Relaxed point defects in Cd4Te6Cl6O13 (P-1)

Each is one defect in a periodic cell, named by the atoms that it adds and removes. Nearby atoms may have rearranged, and its site needn't be the most stable one. Unless it was free, the lattice is the bulk crystal's, which may come from another functional.

One interstitial H atom (Cd16Cl24HO52Te24, charge +1), loosely relaxed in r2SCAN+rVV10:
117
Lattice="-7.8718 -9.8497 -0.0173 -7.9127 9.8877 0.0125 -3.7975 -3.5184 -12.9636" pbc="T T T"
Cd -14.718 -1.913 -12.554
O -7.155 0.417 -12.555
O -14.94 0.459 -12.569
Cd -10.731 -11.809 -12.525
O -10.357 -8.919 -12.51
Cd -6.837 -1.941 -12.519
Cd -10.76 -1.815 -12.505
O -10.42 0.939 -12.48
O -18.56 -4.206 -12.202
O -14.715 -4.246 -12.073
O -10.739 -4.063 -12.051
O -6.861 -4.279 -12.044
H -10.372 -6.559 -11.706
Te -8.47 -8.181 -11.605
Te -12.915 -8.046 -11.609
O -12.032 -6.377 -11.63
Te -8.497 1.734 -11.584
Te -12.978 1.835 -11.594
O -12.12 3.563 -11.538
O -9.418 -6.349 -11.438
O -4.889 -1.357 -11.353
O -14.6 -7.122 -11.35
O -6.736 -7.116 -11.289
O -16.695 -1.377 -11.349
O -8.861 -1.392 -11.284
O -12.751 -1.329 -11.301
O -9.199 3.661 -11.318
Te -10.648 4.724 -10.574
Te -10.775 -4.567 -10.26
Te -14.77 -4.553 -10.24
Te -6.775 -4.546 -10.201
O -10.777 -12.343 -10.079
O -4.886 -3.929 -10.073
O -16.729 -3.923 -10.027
O -12.775 -3.892 -10.033
O -8.85 -3.912 -9.93
O -14.749 -2.589 -9.922
O -6.877 -2.584 -9.909
O -10.815 -2.582 -9.835
Te -16.85 -1.962 -9.597
Te -4.746 -1.993 -9.616
Te -12.789 -1.917 -9.549
Te -8.829 -1.938 -9.52
Cl -10.736 -9.416 -9.309
Cl -10.785 0.381 -9.267
Cl -14.687 0.287 -9.195
Cl -6.87 0.279 -9.181
Cl -12.765 -6.731 -8.031
Cl -8.747 -6.738 -7.999
Cl -12.762 3.147 -8.027
Cl -8.793 3.125 -7.975
Cd -10.749 -8.368 -6.997
Cl -10.748 -3.658 -6.958
Cl -14.693 -3.639 -7.011
Cl -6.821 -3.632 -6.989
Cd -10.767 1.494 -6.963
Cl -10.766 6.284 -6.998
Cd -14.729 1.533 -6.943
Cd -6.836 1.494 -6.922
Cl -8.785 -9.796 -6.052
Cd -12.736 -5.055 -5.993
Cd -8.769 -5.053 -5.987
Cd -4.819 -5.014 -6.036
Cl -12.75 0.103 -6.037
Cl -8.817 0.072 -5.998
Cl -4.854 0.08 -6.025
Cd -8.821 4.867 -6.008
Cl -10.774 -6.684 -5.004
Cl -6.764 -6.655 -4.964
Cl -10.798 3.225 -5.013
Cl -6.823 3.206 -4.948
Cl -12.737 -3.77 -3.81
Cl -4.838 -3.778 -3.807
Cl -8.797 -3.994 -3.692
Cl -8.815 5.913 -3.711
Te -10.61 -1.479 -3.355
Te -2.739 -1.477 -3.387
Te -14.778 -1.437 -3.397
Te -6.884 -1.466 -3.305
O -12.68 -0.869 -3.062
O -4.79 -0.874 -3.034
O -8.775 8.891 -2.962
O -8.748 -1.028 -2.875
O -14.676 0.48 -2.912
O -10.699 0.469 -2.945
O -6.792 0.462 -2.867
O -2.817 0.466 -2.941
Te -12.745 1.077 -2.748
Te -4.871 1.071 -2.715
Te -8.932 -8.261 -2.446
Te -8.952 1.658 -2.418
O -10.364 -7.151 -1.661
O -14.677 -2.12 -1.667
O -10.399 2.738 -1.687
O -5.001 3.623 -1.711
O -12.864 3.661 -1.709
O -10.747 -2.074 -1.602
O -6.754 -2.102 -1.555
O -2.84 -2.08 -1.634
O -7.451 -7.04 -1.453
Te -11.097 4.651 -1.453
Te -11.063 -5.267 -1.444
Te -6.636 -5.312 -1.443
O -7.524 2.894 -1.442
Te -6.633 4.607 -1.411
O -12.75 0.802 -0.896
O -4.859 0.791 -0.863
O -1 0.706 -0.792
O -8.906 0.781 -0.773
O -9.173 -4.559 -0.543
O -4.542 -3.972 -0.466
O -12.518 -3.942 -0.467
Cd -12.735 -1.557 -0.489
O -9.196 5.494 -0.51
Cd -8.791 8.293 -0.53
Cd -4.814 -1.568 -0.425
Cd -8.796 -1.509 -0.448

One interstitial H atom (Cd16Cl24HO52Te24, charge -1), loosely relaxed in r2SCAN+rVV10:
117
Lattice="-7.8718 -9.8497 -0.0173 -7.9127 9.8877 0.0125 -3.7975 -3.5184 -12.9636" pbc="T T T"
Cd -14.725 -1.859 -12.52
Cd -6.855 -1.944 -12.471
O -7.152 0.396 -12.548
O -14.844 0.502 -12.47
O -10.375 0.815 -12.457
Cd -10.787 -11.85 -12.434
Cd -10.765 -1.786 -12.447
O -10.607 -8.455 -12.181
O -18.567 -4.237 -12.199
O -10.684 -4.091 -12.162
O -6.869 -4.274 -12.061
O -14.714 -4.246 -12.116
Te -12.658 -8.026 -11.624
O -12.138 -6.187 -11.563
O -12.05 3.501 -11.554
Te -8.815 -7.993 -11.522
Te -8.348 1.745 -11.499
Te -13.11 1.814 -11.544
O -16.748 -1.394 -11.356
O -14.541 -7.155 -11.279
O -9.245 -6.112 -11.286
O -12.759 -1.355 -11.315
O -8.824 -1.432 -11.278
O -4.924 -1.381 -11.293
O -9.17 3.648 -11.309
O -6.71 -7.019 -11.181
Te -10.676 4.643 -10.59
Te -10.699 -4.938 -10.508
Te -14.738 -4.567 -10.28
Te -6.826 -4.62 -10.229
O -4.9 -3.999 -10.083
O -12.788 -3.943 -10.077
O -10.806 -12.358 -10.044
O -16.74 -3.952 -10.034
O -8.872 -3.964 -9.953
O -14.766 -2.606 -9.953
O -6.889 -2.65 -9.877
O -10.815 -2.542 -9.929
Te -4.804 -2.086 -9.577
Te -16.846 -2.029 -9.608
Te -12.701 -2.028 -9.586
Te -8.918 -2.027 -9.529
Cl -14.769 0.249 -9.289
Cl -10.754 0.443 -9.287
Cl -10.771 -9.443 -9.192
Cl -6.827 0.253 -9.138
Cl -12.726 3.142 -8.108
Cl -12.759 -6.688 -8.005
Cl -8.851 -6.738 -8.048
Cl -8.783 3.164 -7.957
Cd -14.741 1.39 -7.12
Cl -14.729 -3.58 -6.977
Cd -10.784 1.49 -7.003
Cd -6.844 1.521 -6.953
Cd -10.757 -8.368 -6.929
Cl -10.757 -3.57 -6.932
Cl -6.828 -3.606 -6.927
Cl -10.787 6.315 -6.934
Cd -8.815 -5.039 -6.066
Cd -4.83 -5.048 -6.106
Cl -12.741 0.045 -6.099
Cl -8.799 -9.835 -6.026
Cd -12.749 -4.991 -6.019
Cl -8.823 0.105 -5.987
Cl -4.88 0.102 -5.993
Cd -8.825 4.877 -5.989
Cl -6.795 -6.784 -5.296
Cl -10.781 -6.648 -5.001
Cl -10.844 3.214 -5.048
Cl -6.809 3.221 -4.966
Cl -4.93 -3.865 -3.803
Cl -12.734 -3.742 -3.823
Cl -8.786 -4.044 -3.722
Cl -8.837 5.842 -3.67
Te -14.766 -1.407 -3.38
Te -10.624 -1.432 -3.408
Te -6.881 -1.403 -3.362
Te -2.723 -1.449 -3.372
H -6.752 -6.034 -3.306
O -12.68 -0.83 -3.12
O -4.781 -0.847 -3.064
O -10.707 0.507 -3.005
O -2.782 0.487 -2.971
O -8.754 -1.025 -2.933
O -14.669 0.505 -2.877
O -6.78 0.51 -2.925
O -8.765 8.827 -2.894
Te -12.718 1.102 -2.732
Te -4.84 1.1 -2.737
Te -8.937 1.745 -2.412
Te -8.896 -8.174 -2.332
Te -6.653 -5.341 -1.81
O -4.982 3.665 -1.756
O -14.622 -2.11 -1.665
O -10.761 -2.046 -1.662
O -10.391 2.792 -1.691
O -10.384 -7.143 -1.635
O -6.762 -2.06 -1.628
O -2.879 -2.067 -1.63
O -7.505 2.895 -1.464
O -12.884 3.64 -1.504
Te -11.063 -5.215 -1.392
Te -6.608 4.613 -1.338
Te -11.11 4.718 -1.297
O -7.59 -6.96 -1.196
O -12.691 0.78 -0.9
O -4.847 0.815 -0.894
O -8.906 0.8 -0.81
O -1.019 0.679 -0.75
O -9.206 -4.423 -0.512
Cd -12.718 -1.559 -0.455
Cd -8.804 -1.485 -0.52
O -9.252 5.575 -0.481
Cd -8.799 8.232 -0.506
O -12.47 -3.945 -0.422
Cd -4.858 -1.527 -0.438
O -4.578 -3.903 -0.348

One interstitial H atom (Cd16Cl24HO52Te24, charge -3), loosely relaxed in r2SCAN+rVV10:
117
Lattice="-7.8718 -9.8497 -0.0173 -7.9127 9.8877 0.0125 -3.7975 -3.5184 -12.9636" pbc="T T T"
O -10.913 -8.929 -12.574
Cd -6.817 -1.989 -12.55
O -7.133 0.391 -12.572
Cd -10.758 -11.811 -12.499
Cd -14.741 -1.793 -12.517
O -14.732 0.639 -12.477
Cd -10.75 -1.781 -12.446
O -10.349 0.794 -12.445
O -6.856 -4.287 -12.163
O -18.484 -4.232 -12.216
O -10.678 -4.067 -12.227
O -14.684 -4.23 -12.112
Te -12.742 -8.049 -11.733
O -12.049 -6.27 -11.725
Te -13.088 1.808 -11.655
O -11.874 3.46 -11.607
Te -8.363 1.736 -11.532
O -9.12 -6.017 -11.382
O -16.724 -1.449 -11.352
O -14.53 -7.161 -11.297
O -6.539 -6.833 -11.31
O -4.899 -1.458 -11.326
O -8.754 -1.442 -11.325
O -12.778 -1.321 -11.324
O -9.098 3.639 -11.305
Te -10.603 -4.968 -10.609
Te -10.65 4.617 -10.622
Te -8.982 -7.887 -10.528
Te -6.814 -4.793 -10.379
Te -14.68 -4.545 -10.275
O -4.894 -4.137 -10.193
O -10.789 -12.454 -10.071
H -10.58 -7.544 -10.144
O -12.738 -3.912 -10.079
O -16.673 -3.998 -10.004
O -8.896 -3.964 -9.957
O -10.777 -2.411 -10
O -6.861 -2.739 -9.941
O -14.734 -2.596 -9.926
Te -4.828 -2.224 -9.635
Te -16.84 -2.089 -9.609
Te -12.662 -2.001 -9.598
Te -8.843 -2.049 -9.579
Cl -10.756 0.562 -9.302
Cl -6.727 0.22 -9.149
Cl -14.653 0.252 -9.049
Cl -10.733 -9.707 -8.873
Cl -12.65 -6.726 -7.994
Cl -8.702 3.136 -7.979
Cl -12.816 3.206 -8.034
Cl -8.801 -6.52 -7.56
Cl -14.687 -3.605 -6.974
Cd -10.739 1.484 -7.008
Cd -6.795 1.477 -6.974
Cl -10.721 6.266 -6.976
Cl -10.794 -3.466 -6.915
Cl -6.774 -3.457 -6.882
Cd -14.712 1.594 -6.914
Cd -10.72 -8.296 -6.77
Cd -4.824 -5.012 -6.074
Cd -12.714 -5.004 -6.012
Cl -8.787 0.046 -6.048
Cl -12.711 0.127 -6.047
Cd -8.779 4.832 -6.007
Cl -8.722 -9.716 -5.885
Cd -8.769 -4.743 -5.869
Cl -4.858 0.094 -5.933
Cl -10.786 3.182 -5.079
Cl -6.784 3.17 -4.991
Cl -6.653 -6.643 -4.904
Cl -10.905 -6.598 -4.838
Cl -4.836 -3.842 -3.862
Cl -12.777 -3.73 -3.829
Cl -8.806 5.749 -3.693
Cl -8.847 -3.95 -3.588
Te -14.79 -1.465 -3.402
Te -2.759 -1.519 -3.383
Te -10.685 -1.396 -3.435
Te -6.948 -1.421 -3.374
O -4.845 -0.947 -3.052
O -12.724 -0.813 -3.145
O -10.764 0.54 -3.053
O -8.815 -0.962 -2.978
O -2.842 0.389 -2.998
O -14.731 0.45 -2.92
O -6.802 0.473 -2.92
O -8.791 8.699 -2.903
Te -4.833 1.017 -2.755
Te -12.791 1.122 -2.726
Te -8.771 -8.168 -2.382
Te -9.014 1.748 -2.4
O -14.607 -2.142 -1.686
O -10.816 -1.996 -1.688
O -10.471 2.757 -1.697
O -5.034 3.605 -1.731
O -10.267 -7.131 -1.608
O -2.896 -2.159 -1.644
O -6.876 -2.114 -1.649
O -7.343 -7.142 -1.539
O -12.859 3.554 -1.459
Te -11.096 -5.269 -1.449
Te -6.507 -5.158 -1.36
O -7.578 2.896 -1.419
Te -6.657 4.597 -1.327
Te -11.249 4.753 -1.298
O -12.728 0.758 -0.907
O -4.832 0.752 -0.914
O -0.954 0.648 -0.813
O -8.971 0.794 -0.805
O -4.922 -4.006 -0.746
O -9.357 -4.349 -0.605
Cd -4.873 -1.659 -0.523
Cd -8.875 -1.467 -0.534
O -9.064 5.621 -0.548
Cd -8.78 8.186 -0.526
O -12.473 -3.959 -0.441
Cd -12.726 -1.558 -0.445

One interstitial H atom (Cd16Cl24HO52Te24, charge -2, atomic moments summing to 0.7 μB), relaxed in r2SCAN+rVV10:
117
Lattice="-7.8718 -9.8497 -0.0173 -7.9127 9.8877 0.0125 -3.7975 -3.5184 -12.9636" pbc="T T T"
O -7.145 0.404 -12.567
Cd -10.744 -11.833 -12.487
O -10.771 -8.816 -12.461
Cd -6.81 -1.971 -12.537
Cd -14.738 -1.798 -12.51
Cd -10.743 -1.788 -12.478
O -14.751 0.616 -12.471
O -10.339 0.826 -12.465
O -18.515 -4.238 -12.218
O -10.672 -4.071 -12.213
O -6.836 -4.285 -12.138
O -14.695 -4.232 -12.122
Te -12.813 -7.999 -11.663
O -12.102 -6.234 -11.651
Te -13.13 1.807 -11.625
O -11.964 3.49 -11.568
Te -8.429 1.718 -11.545
O -14.576 -7.149 -11.3
O -9.123 -6.004 -11.34
O -16.73 -1.383 -11.319
O -8.782 -1.425 -11.318
O -4.882 -1.423 -11.313
O -12.75 -1.32 -11.325
O -9.155 3.619 -11.317
O -6.622 -6.894 -11.236
Te -8.973 -7.894 -10.823
Te -10.681 4.624 -10.617
Te -10.646 -4.87 -10.546
Te -6.799 -4.724 -10.334
Te -14.701 -4.548 -10.287
O -4.886 -4.089 -10.162
O -10.781 -12.454 -10.065
H -10.49 -7.579 -10.143
O -12.743 -3.917 -10.099
O -16.674 -3.981 -10.043
O -8.868 -3.953 -9.973
O -10.778 -2.506 -9.973
O -6.86 -2.696 -9.942
O -14.725 -2.592 -9.946
Te -4.798 -2.173 -9.617
Te -16.84 -2.078 -9.594
Te -12.672 -2.003 -9.602
Te -8.841 -2.031 -9.571
Cl -10.762 0.476 -9.289
Cl -6.761 0.227 -9.152
Cl -14.704 0.271 -9.099
Cl -10.784 -9.723 -8.946
Cl -12.664 -6.754 -8.011
Cl -8.733 3.131 -7.977
Cl -12.788 3.167 -8.015
Cl -8.789 -6.686 -7.818
Cl -14.688 -3.627 -7.007
Cl -10.745 -3.584 -6.964
Cd -10.744 1.484 -7.006
Cd -6.814 1.479 -6.968
Cl -10.733 6.269 -6.971
Cl -6.815 -3.579 -6.938
Cd -14.694 1.518 -6.914
Cd -10.736 -8.365 -6.816
Cd -4.821 -5.021 -6.064
Cd -12.712 -5.018 -6.032
Cl -12.706 0.084 -6.049
Cl -8.798 0.054 -6.029
Cd -8.788 4.836 -6.004
Cl -8.739 -9.768 -5.918
Cd -8.771 -4.941 -5.933
Cl -4.875 0.077 -5.949
Cl -10.798 3.183 -5.059
Cl -6.755 -6.666 -4.96
Cl -6.769 3.181 -4.996
Cl -10.807 -6.619 -4.926
Cl -4.868 -3.851 -3.851
Cl -12.755 -3.734 -3.857
Cl -8.824 -3.964 -3.666
Cl -8.795 5.777 -3.699
Te -2.745 -1.491 -3.382
Te -14.785 -1.437 -3.388
Te -10.663 -1.413 -3.419
Te -6.932 -1.427 -3.364
O -4.828 -0.93 -3.05
O -12.708 -0.813 -3.115
O -8.798 -0.978 -2.956
O -2.828 0.42 -3.002
O -10.743 0.526 -3.009
O -14.71 0.478 -2.886
O -6.792 0.473 -2.913
O -8.78 8.737 -2.891
Te -4.826 1.03 -2.757
Te -12.763 1.12 -2.709
Te -8.995 1.742 -2.399
Te -8.77 -8.124 -2.35
O -5.01 3.631 -1.756
O -14.61 -2.139 -1.68
O -10.797 -2.029 -1.676
O -10.447 2.758 -1.679
O -10.299 -7.116 -1.621
O -6.848 -2.111 -1.634
O -2.889 -2.129 -1.643
O -12.858 3.58 -1.458
O -7.398 -7.061 -1.431
Te -11.075 -5.244 -1.439
O -7.552 2.914 -1.435
Te -6.628 4.612 -1.36
Te -6.483 -5.123 -1.308
Te -11.201 4.752 -1.306
O -12.725 0.776 -0.881
O -4.826 0.773 -0.909
O -0.969 0.678 -0.793
O -8.932 0.8 -0.797
O -4.864 -3.986 -0.684
O -9.306 -4.375 -0.563
Cd -4.853 -1.62 -0.509
Cd -8.855 -1.47 -0.524
O -9.15 5.649 -0.523
Cd -8.792 8.208 -0.521
O -12.486 -3.953 -0.448
Cd -12.727 -1.558 -0.449

One interstitial H atom (Cd16Cl24HO52Te24, atomic moments summing to 0.7 μB), loosely relaxed in r2SCAN+rVV10:
117
Lattice="-7.8718 -9.8497 -0.0173 -7.9127 9.8877 0.0125 -3.7975 -3.5184 -12.9636" pbc="T T T"
Cd -14.739 -1.919 -12.552
O -14.954 0.422 -12.619
O -7.174 0.387 -12.574
Cd -10.759 -11.807 -12.5
O -10.373 -8.986 -12.541
Cd -6.831 -2.022 -12.48
O -10.446 0.859 -12.487
Cd -10.811 -1.757 -12.434
O -18.581 -4.22 -12.185
O -6.662 -4.412 -12.081
O -14.726 -4.222 -12.044
O -10.76 -4.022 -12.026
Te -12.905 -8.079 -11.65
H -10.397 -6.543 -11.674
O -12.007 -6.433 -11.696
Te -12.973 1.75 -11.654
Te -8.523 -8.222 -11.647
Te -8.477 1.705 -11.609
O -12.033 3.441 -11.614
O -9.411 -6.382 -11.458
O -6.751 -7.183 -11.406
O -14.594 -7.136 -11.446
O -16.71 -1.368 -11.353
O -4.881 -1.311 -11.404
O -12.81 -1.314 -11.275
O -8.896 -1.343 -11.307
O -9.15 3.673 -11.311
Te -10.626 4.683 -10.579
Te -6.457 -4.942 -10.264
Te -14.795 -4.508 -10.206
Te -10.724 -4.449 -10.208
O -10.832 -12.236 -10.081
O -6.837 -2.386 -10.071
O -16.794 -3.907 -10.003
O -12.825 -3.868 -9.973
O -4.845 -3.882 -9.964
O -8.872 -3.846 -9.954
O -14.809 -2.569 -9.877
O -10.877 -2.514 -9.8
Te -16.925 -1.932 -9.595
Te -8.668 -1.94 -9.567
Te -4.873 -1.911 -9.636
Te -12.807 -1.901 -9.516
Cl -10.72 -9.278 -9.33
Cl -10.842 0.493 -9.27
Cl -14.731 0.362 -9.178
Cl -6.873 0.457 -9.163
Cl -12.776 -6.656 -8
Cl -8.736 -6.668 -7.975
Cl -12.77 3.18 -7.953
Cl -8.81 3.171 -7.943
Cd -10.757 -8.306 -7.009
Cl -6.825 -3.519 -6.964
Cl -10.771 6.341 -6.968
Cl -14.709 -3.596 -6.95
Cl -10.765 -3.585 -6.905
Cd -10.776 1.496 -6.946
Cd -6.84 1.541 -6.871
Cd -14.754 1.552 -6.916
Cl -8.817 -9.763 -6.037
Cd -12.74 -5.018 -5.977
Cd -8.764 -4.979 -6.001
Cd -4.84 -4.947 -6.049
Cl -12.773 0.114 -6.01
Cl -8.818 0.092 -5.971
Cl -4.847 0.112 -6.034
Cd -8.847 4.893 -6
Cl -10.78 -6.656 -4.992
Cl -6.784 -6.619 -4.951
Cl -10.812 3.241 -5.003
Cl -6.824 3.222 -4.907
Cl -12.735 -3.782 -3.776
Cl -4.858 -3.784 -3.804
Cl -8.804 -3.995 -3.675
Cl -8.812 5.887 -3.692
Te -14.779 -1.466 -3.385
Te -2.739 -1.505 -3.408
Te -10.602 -1.494 -3.319
Te -6.873 -1.471 -3.276
O -12.687 -0.899 -3.05
O -4.786 -0.893 -3.073
O -2.806 0.433 -2.961
O -8.779 8.854 -2.964
O -10.706 0.447 -2.945
O -14.683 0.457 -2.922
O -8.742 -1.034 -2.837
O -6.775 0.449 -2.815
Te -12.736 1.05 -2.751
Te -4.831 1.042 -2.695
Te -8.894 -8.284 -2.461
Te -8.913 1.645 -2.412
O -12.863 3.61 -1.755
O -10.355 -7.185 -1.672
O -2.856 -2.136 -1.668
O -10.384 2.73 -1.732
O -4.996 3.568 -1.728
O -14.687 -2.132 -1.649
O -10.741 -2.08 -1.562
O -7.437 -7.073 -1.498
Te -11.041 -5.33 -1.464
Te -6.616 -5.34 -1.476
O -6.729 -2.112 -1.534
O -7.517 2.861 -1.463
Te -11.093 4.613 -1.495
Te -6.605 4.584 -1.41
O -4.778 0.716 -0.854
O -12.749 0.779 -0.899
O -0.972 0.688 -0.811
O -8.92 0.79 -0.755
O -9.167 -4.66 -0.587
O -9.191 5.414 -0.57
O -12.591 -3.987 -0.496
O -4.607 -4.032 -0.523
Cd -12.736 -1.575 -0.473
Cd -8.826 8.278 -0.519
Cd -4.769 -1.603 -0.38
Cd -8.774 -1.48 -0.405

One interstitial Zn atom (Cd16Cl24O52Te24Zn, charge +2), loosely relaxed in r2SCAN+rVV10:
117
Lattice="-7.8718 -9.8497 -0.0173 -7.9127 9.8877 0.0125 -3.7975 -3.5184 -12.9636" pbc="T T T"
O -15.14 0.396 -12.624
Cd -10.744 -11.777 -12.524
O -10.354 -8.889 -12.549
Cd -10.78 -1.968 -12.532
Cd -14.776 -1.909 -12.524
Cd -6.86 -1.911 -12.548
O -7.034 0.5 -12.525
O -10.612 1.111 -12.466
O -10.663 -4.263 -12.221
O -18.58 -4.179 -12.188
O -6.814 -4.282 -12.131
O -14.771 -4.204 -12.085
Te -8.526 -8.242 -11.621
Te -12.932 -8.097 -11.64
O -12.072 -6.36 -11.602
Te -12.705 1.72 -11.632
O -12.085 3.524 -11.565
Te -8.458 1.822 -11.531
O -14.579 -7.083 -11.352
O -8.838 -1.346 -11.413
O -4.884 -1.331 -11.382
O -9.176 -6.265 -11.31
O -16.739 -1.342 -11.292
O -12.887 -1.245 -11.324
O -9.176 3.694 -11.288
O -14.548 2.481 -10.985
Te -10.631 -5.202 -10.617
Te -10.638 4.784 -10.548
Te -6.845 -4.473 -10.281
Te -14.713 -4.5 -10.243
O -10.837 -2.362 -10.166
O -12.789 -3.895 -10.145
O -8.88 -3.919 -10.066
O -4.922 -3.916 -10.082
O -10.82 -12.343 -10.042
O -16.781 -3.925 -10.005
O -6.906 -2.542 -9.991
O -14.806 -2.57 -9.873
Te -8.976 -1.969 -9.67
Te -16.883 -1.998 -9.561
Te -12.676 -2 -9.637
Te -4.804 -1.988 -9.644
Cl -10.751 -9.323 -9.326
Cl -10.768 0.588 -9.263
Cl -6.862 0.351 -9.237
Zn -6.73 -7.414 -9.033
Cl -14.732 0.254 -8.592
Cl -12.787 -6.672 -8.058
Cl -8.681 -6.714 -8.052
Cl -12.732 3.251 -8.084
Cl -8.773 3.196 -7.958
Cl -10.772 -3.593 -7.075
Cd -10.939 -8.391 -7.025
Cl -6.819 -3.631 -7.047
Cd -6.855 1.528 -6.974
Cl -10.746 6.296 -6.987
Cl -14.707 -3.522 -6.923
Cd -10.63 1.481 -6.933
Cd -8.824 -4.908 -6.056
Cl -4.95 0.025 -6.061
Cl -9.089 -9.974 -5.993
Cd -12.745 -4.978 -6.049
Cd -4.805 -4.918 -6.027
Cl -8.758 0.032 -5.997
Cd -14.791 0.994 -6.028
Cd -8.788 4.892 -5.98
Cl -12.526 -0.026 -5.922
Cl -10.714 -6.662 -5.143
Cl -10.87 3.227 -5.062
Cl -6.784 -6.625 -5.012
Cl -6.795 3.22 -4.968
Cl -12.714 -3.82 -3.789
Cl -4.874 -3.753 -3.816
Cl -8.845 -4.026 -3.723
Cl -8.854 5.858 -3.666
Te -14.795 -1.509 -3.355
Te -6.905 -1.466 -3.388
Te -2.741 -1.491 -3.395
Te -10.637 -1.495 -3.339
O -14.682 0.478 -3.159
O -4.806 -0.872 -3.093
O -12.707 -0.898 -2.963
O -2.827 0.461 -2.963
O -8.768 -1.047 -2.915
O -10.724 0.448 -2.894
O -6.812 0.451 -2.895
O -8.776 8.851 -2.937
Te -4.899 1.062 -2.753
Te -12.757 1.071 -2.747
Te -8.993 -8.222 -2.457
Te -8.983 1.668 -2.404
O -12.944 3.735 -1.791
O -10.427 -7.131 -1.699
O -6.764 -2.172 -1.671
O -10.442 2.722 -1.676
O -14.707 -2.103 -1.598
O -10.741 -2.116 -1.591
O -2.87 -2.089 -1.647
O -5.028 3.641 -1.572
O -7.522 -6.999 -1.47
Te -6.722 -5.272 -1.488
Te -11.152 4.659 -1.452
Te -11.113 -5.227 -1.433
O -7.539 2.891 -1.413
Te -6.693 4.617 -1.412
O -12.872 0.848 -0.897
O -4.878 0.775 -0.906
O -1.012 0.734 -0.818
O -8.897 0.761 -0.779
O -9.107 -4.488 -0.564
Cd -4.851 -1.57 -0.485
Cd -12.74 -1.524 -0.458
Cd -8.772 -1.548 -0.528
O -9.283 5.423 -0.493
Cd -8.863 8.331 -0.48
O -12.539 -3.93 -0.438
O -4.465 -3.895 -0.383

One interstitial Zn atom (Cd16Cl24O52Te24Zn), loosely relaxed in r2SCAN+rVV10:
117
Lattice="-7.8718 -9.8497 -0.0173 -7.9127 9.8877 0.0125 -3.7975 -3.5184 -12.9636" pbc="T T T"
O -14.845 0.447 -12.6
O -10.406 -8.873 -12.457
Cd -10.75 -1.951 -12.464
Cd -14.737 -1.934 -12.537
O -7.197 0.45 -12.546
O -10.445 0.889 -12.486
Cd -10.875 -11.768 -12.353
Cd -6.813 -1.957 -12.418
O -10.676 -4.26 -12.231
O -6.746 -4.319 -12.127
O -14.824 -4.237 -12.08
O -10.899 5.689 -12.048
O -12.1 -6.35 -11.695
Te -12.934 1.663 -11.683
Te -12.946 -8.054 -11.645
Te -8.451 -8.126 -11.622
Te -8.541 1.809 -11.575
O -12.028 3.402 -11.618
O -6.626 -7.158 -11.453
O -9.188 -6.282 -11.406
O -12.764 -1.41 -11.355
O -16.705 -1.33 -11.393
O -9.228 3.711 -11.356
O -14.621 -7.121 -11.328
O -8.782 -1.576 -11.291
O -5.012 -1.104 -11.328
Te -10.646 -5.17 -10.608
Te -10.833 4.635 -10.526
Te -6.776 -4.778 -10.312
Te -14.865 -4.497 -10.236
O -8.936 -4.156 -10.073
O -12.88 -4.023 -10.074
O -10.851 -11.839 -9.956
O -16.901 -3.788 -9.959
O -10.836 -2.64 -10.043
O -4.884 -4.388 -9.929
O -14.795 -2.558 -9.937
O -6.93 -2.909 -9.756
Te -8.913 -2.259 -9.568
Te -12.678 -2.108 -9.627
Te -16.831 -1.86 -9.61
Te -4.583 -0.858 -9.483
Cl -10.119 -8.707 -9.258
Cl -10.779 0.418 -9.302
Cl -14.598 0.382 -9.194
Cl -7.111 0.228 -9.13
Zn -5.149 -3.099 -8.451
Cl -12.821 -6.709 -8.009
Cl -8.807 3.136 -7.964
Cl -12.733 3.108 -7.855
Cl -8.484 -6.473 -7.788
Cl -14.784 -3.572 -6.979
Cd -10.759 1.397 -6.999
Cl -10.985 6.24 -7.027
Cd -10.709 -8.245 -6.898
Cl -10.765 -3.556 -6.928
Cd -14.7 1.498 -6.912
Cd -6.845 1.531 -6.921
Cl -6.63 -3.478 -6.691
Cd -12.786 -4.956 -6.054
Cl -4.799 0.082 -6.138
Cl -8.781 -9.737 -5.966
Cl -12.734 0.056 -5.983
Cl -8.776 0.073 -5.965
Cd -8.84 4.842 -6.038
Cd -8.832 -4.934 -5.881
Cd -4.806 -5.248 -5.766
Cl -10.838 -6.605 -4.957
Cl -10.698 3.136 -4.977
Cl -6.803 3.216 -4.943
Cl -6.756 -6.711 -4.803
Cl -12.778 -3.771 -3.823
Cl -8.862 5.899 -3.769
Cl -4.794 -3.792 -3.728
Cl -8.768 -4.007 -3.619
Te -10.646 -1.486 -3.382
Te -6.879 -1.451 -3.388
Te -2.73 -1.461 -3.391
Te -14.798 -1.446 -3.337
O -4.787 -0.855 -3.132
O -8.753 -1.039 -2.954
O -12.697 -0.89 -3.049
O -10.711 0.446 -2.985
O -2.808 0.476 -2.951
O -14.692 0.471 -2.882
O -6.787 0.456 -2.894
O -8.787 8.843 -2.869
Te -12.761 1.061 -2.726
Te -4.844 1.075 -2.724
Te -8.922 -8.179 -2.369
Te -8.933 1.594 -2.441
O -6.744 -2.149 -1.672
O -2.888 -2.098 -1.654
O -10.399 2.683 -1.726
O -12.859 3.6 -1.656
O -5.035 3.613 -1.716
O -10.4 -7.136 -1.643
O -14.685 -2.111 -1.602
O -10.748 -2.09 -1.632
Te -11.066 4.572 -1.485
O -7.473 -7.02 -1.371
Te -11.146 -5.255 -1.432
Te -6.596 -5.299 -1.387
O -7.521 2.808 -1.433
Te -6.708 4.553 -1.405
O -12.745 0.769 -0.89
O -4.84 0.757 -0.889
O -8.914 0.711 -0.807
O -1.027 0.753 -0.736
O -9.208 -4.524 -0.563
Cd -8.787 -1.558 -0.551
O -9.089 5.348 -0.609
O -4.59 -4.019 -0.517
O -12.553 -3.928 -0.48
Cd -4.833 -1.582 -0.478
Cd -12.755 -1.542 -0.454
Cd -8.859 8.329 -0.474
